Relaxed surfaces of SrTa2Se4 (Pbcm)

Miller indices refer to the conventional cell with roughly a = 6.1 Å, b = 15.6 Å, c = 7.0 Å. A slab's termination, or an adsorbate's site, needn't be the most stable one. Unless it was free, the lattice is the bulk crystal's, which may come from another functional.

A (010) slab (16 Se, 4 Sr and 8 Ta atoms), relaxed in r2SCAN+rVV10:
28
Lattice="6.0606 0 0 0 6.9833 0 0 0 30.9638" pbc="T T F"
Sr 1 5.237 7.964
Se 3.054 1.746 9.934
Se 3.103 5.237 9.94
Se 0 0.055 9.973
Se 0 3.437 9.973
Ta 4.036 0.013 11.603
Ta 1.094 1.746 11.615
Ta 4.036 3.479 11.603
Ta 1.036 5.237 11.576
Se 0.027 3.494 13.242
Se 2.991 5.237 13.241
Se 0.027 6.981 13.242
Se 3.11 1.746 13.283
Sr 1.127 1.746 15.512
Sr 4.934 5.237 15.451
Se 6.034 0.002 17.722
Se 3.069 1.746 17.723
Se 6.034 3.49 17.722
Se 2.95 5.237 17.681
Ta 4.967 5.237 19.349
Ta 5.025 1.746 19.387
Ta 2.024 3.504 19.361
Ta 2.024 6.971 19.361
Se 2.957 1.746 21.024
Se 0 3.546 20.99
Se 3.007 5.237 21.03
Se 0 6.929 20.99
Sr 5.06 1.746 23

A (010) slab (16 Se, 4 Sr and 8 Ta atoms), relaxed in r2SCAN+rVV10 with the first 10 atoms held:
28
Lattice="6.0606 0 0 0 6.9833 0 0 0 28.7324" pbc="T T F"
Ta 4.046 0 11.598
Ta 1.053 1.746 11.62
Ta 4.046 3.492 11.598
Ta 1.053 5.237 11.576
Se 0.024 3.503 13.243
Se 3 5.237 13.241
Se 0.024 6.972 13.243
Se 3.102 1.746 13.265
Sr 1.132 1.746 15.497
Sr 4.929 5.237 15.467
Sr 4.875 1.746 7.744
Sr 1.192 5.237 7.709
Se 0.022 0.013 9.943
Se 0.022 3.479 9.943
Se 3.103 5.237 9.932
Se 2.997 1.746 9.957
Se 3.104 1.746 17.67
Se 0.006 3.495 17.702
Se 2.971 5.237 17.681
Se 0.006 6.979 17.702
Ta 2.063 0.027 19.349
Ta 2.063 3.464 19.349
Ta 5 5.237 19.348
Ta 5.037 1.746 19.363
Se 3.048 1.746 21.001
Se 0.014 3.502 20.954
Se 3.015 5.237 20.981
Se 0.014 6.973 20.954

A (110) slab (32 Se, 8 Sr and 16 Ta atoms), relaxed in r2SCAN+rVV10:
56
Lattice="6.9833 0 0 0 16.6745 0 0 0 25.8462" pbc="T T F"
Se 1.746 13.059 7.862
Se 0.015 4.536 8.073
Se 3.477 4.536 8.073
Se 5.237 12.568 8.168
Sr 1.746 1.961 8.303
Se 3.541 8.035 8.748
Se 6.934 8.035 8.748
Sr 1.746 10.354 8.765
Ta 5.237 6.119 9.127
Se 5.237 15.733 9.144
Ta 1.746 6.167 9.163
Se 1.746 15.84 9.352
Ta 3.507 13.856 9.584
Ta 6.968 13.856 9.584
Se 5.237 2.783 10.791
Ta 0.061 4.595 10.751
Ta 3.431 4.595 10.751
Se 0.054 11.594 11.014
Se 3.438 11.594 11.014
Se 1.746 2.626 11.071
Sr 5.237 9.184 11.053
Se 5.237 6.198 11.789
Sr 5.237 0.2 11.943
Se 1.746 6.258 11.865
Se 0.051 14.628 12.056
Se 3.441 14.628 12.056
Ta 5.237 12.785 12.522
Ta 1.746 12.788 12.612
Ta 5.237 3.887 13.234
Ta 1.746 3.889 13.324
Se 3.542 2.046 13.791
Se 6.932 2.046 13.791
Sr 1.746 16.475 13.903
Se 5.237 10.416 13.981
Se 1.746 10.476 14.057
Se 3.546 5.08 14.832
Se 6.929 5.08 14.832
Sr 1.746 7.49 14.793
Se 5.237 14.049 14.775
Ta 3.552 12.079 15.095
Ta 6.923 12.079 15.095
Se 1.746 13.891 15.055
Ta 0.016 2.818 16.262
Ta 3.476 2.818 16.262
Se 5.237 0.835 16.494
Se 1.746 0.941 16.702
Ta 5.237 10.508 16.684
Ta 1.746 10.555 16.719
Sr 5.237 6.32 17.081
Se 0.05 8.64 17.099
Se 3.442 8.64 17.099
Sr 5.237 14.713 17.544
Se 1.746 4.107 17.678
Se 3.506 12.139 17.773
Se 6.969 12.139 17.773
Se 5.237 3.616 17.984

A (100) slab (32 Se, 8 Sr and 16 Ta atoms), relaxed in r2SCAN+rVV10:
56
Lattice="6.9833 0 0 0 15.5341 0 0 0 29.553" pbc="T T F"
Se 1.755 6.305 7.558
Se 1.755 2.42 8.75
Se 5.247 2.818 8.676
Ta 0.347 4.509 8.685
Ta 3.164 4.509 8.685
Se 5.247 6.121 9.261
Sr 1.755 7.759 10.294
Sr 5.247 0.131 10.416
Ta 1.755 3.913 11.027
Ta 5.247 4.079 11.038
Se 0.01 10.116 11.38
Se 3.5 10.116 11.38
Se 0.027 13.381 11.443
Se 3.483 13.381 11.443
Se 3.571 2.264 11.922
Se 6.923 2.264 11.922
Se 0.093 5.61 12.09
Se 3.418 5.61 12.09
Ta 5.247 11.727 12.523
Sr 5.247 7.89 12.587
Ta 1.755 11.712 12.556
Sr 1.755 0.037 12.773
Ta 0.007 3.867 14.027
Ta 3.504 3.867 14.027
Se 1.755 9.974 14.475
Se 5.247 10.064 14.504
Se 5.247 13.374 14.511
Se 1.755 13.324 14.6
Se 5.247 2.209 14.904
Se 1.755 2.159 14.994
Se 1.755 5.469 15.001
Se 5.247 5.558 15.029
Ta 0.012 11.666 15.478
Ta 3.498 11.666 15.478
Sr 5.247 15.495 16.731
Ta 5.247 3.82 16.949
Sr 1.755 7.642 16.917
Ta 1.755 3.806 16.981
Se 3.584 9.923 17.414
Se 6.909 9.923 17.414
Se 0.079 13.268 17.583
Se 3.431 13.268 17.583
Se 3.519 2.152 18.062
Se 6.975 2.152 18.062
Se 0.008 5.417 18.125
Se 3.502 5.417 18.125
Ta 1.755 11.454 18.467
Ta 5.247 11.62 18.478
Sr 1.755 15.401 19.089
Sr 5.247 7.774 19.21
Se 1.755 9.412 20.244
Ta 3.838 11.024 20.819
Ta 6.655 11.024 20.819
Se 1.755 12.714 20.829
Se 5.247 13.113 20.755
Se 5.247 9.228 21.947
